Relaxed crystal structures

SmTaO4 (C2/c), relaxed in r2SCAN:
{"group": "C2/c", "cell": {"a": 7.097, "b": 11.162, "c": 5.106, "beta": 130.26}, "sites": [["Sm", "4e", 0, 0.1315, 0.25], ["Ta", "4e", 0, 0.6004, 0.25], ["O", "8f", 0.1528, 0.2925, 0.6602], ["O", "8f", 0.2384, 0.4684, 0.2043]]}

Sr2RhTaO6 (C2/m), relaxed in r2SCAN:
{"group": "I2/m", "cell": {"a": 5.653, "b": 5.596, "c": 7.911, "beta": 89.97}, "sites": [["Sr", "4i", 0.5031, 0, 0.251], ["Rh", "2a", 0, 0, 0], ["Ta", "2c", 0.5, 0.5, 0], ["O", "4i", 0.0543, 0, 0.2536], ["O", "8j", 0.2542, 0.2528, -0.0285]]}

Mg2RhTaO6 (R3), relaxed in r2SCAN:
{"group": "R3", "cell": {"a": 5.106, "c": 14.252}, "sites": [["Mg", "3a", 0, 0, 0.358], ["Mg", "3a", 0, 0, 0.6475], ["Rh", "3a", 0, 0, 0.1597], ["Ta", "3a", 0, 0, 0.8482], ["O", "9b", 0.3213, 0.013, 0.2508], ["O", "9b", 0.6992, 0.9987, 0.7545]]}

IrTaO4 (P2/c), relaxed in r2SCAN:
{"group": "P2/c", "cell": {"a": 4.483, "b": 5.759, "c": 5.182, "beta": 89.73}, "sites": [["Ir", "2f", 0.5, 0.6456, 0.25], ["Ta", "2e", 0, 0.1621, 0.25], ["O", "4g", 0.2272, 0.8908, 0.4246], ["O", "4g", 0.2663, 0.3818, 0.4132]]}

IrTaO4 (P21212), relaxed in r2SCAN:
{"group": "P2_12_12", "cell": {"a": 4.894, "b": 4.68, "c": 5.775}, "sites": [["Ir", "2a", 0, 0, 0.8756], ["Ta", "2b", 0, 0.5, 0.3645], ["O", "4c", 0.1547, 0.2488, 0.1267], ["O", "4c", 0.3312, 0.7474, 0.3861]]}

LiCuTa2O6 (R3), relaxed in r2SCAN:
{"group": "R3", "cell": {"a": 5.174, "c": 13.941}, "sites": [["Li", "3a", 0, 0, 0.282], ["Cu", "3a", 0, 0, 0.7414], ["Ta", "3a", 0, 0, -0.0068], ["Ta", "3a", 0, 0, 0.4986], ["O", "9b", 0.0583, 0.3434, 0.0678], ["O", "9b", 0.6642, 0.9581, 0.5707]]}

Sr2IrTaO6 (C2/m), relaxed in r2SCAN:
{"group": "I2/m", "cell": {"a": 5.682, "b": 5.602, "c": 7.934, "beta": 90.02}, "sites": [["Sr", "4i", 0.5033, 0, 0.2513], ["Ir", "2a", 0, 0, 0], ["Ta", "2c", 0.5, 0.5, 0], ["O", "4i", 0.0566, 0, 0.2545], ["O", "8j", 0.2556, 0.2529, -0.0298]]}

Ca2IrTaO6 (R-3), relaxed in r2SCAN:
{"group": "R-3", "cell": {"a": 5.59, "c": 13.174}, "sites": [["Ca", "6c", 0, 0, 0.2467], ["Ir", "3a", 0, 0, 0], ["Ta", "3b", 0, 0, 0.5], ["O", "18f", 0.0091, 0.4193, 0.2502]]}

Ca2ZrTiO6 (R3), relaxed in r2SCAN:
{"group": "R3", "cell": {"a": 5.545, "c": 13.845}, "sites": [["Ca", "3a", 0, 0, 0.275], ["Ca", "3a", 0, 0, 0.7735], ["Zr", "3a", 0, 0, 0.0069], ["Ti", "3a", 0, 0, 0.5066], ["O", "9b", 0.2631, 0.3531, 0.079], ["O", "9b", 0.7484, 0.6636, 0.9082]]}
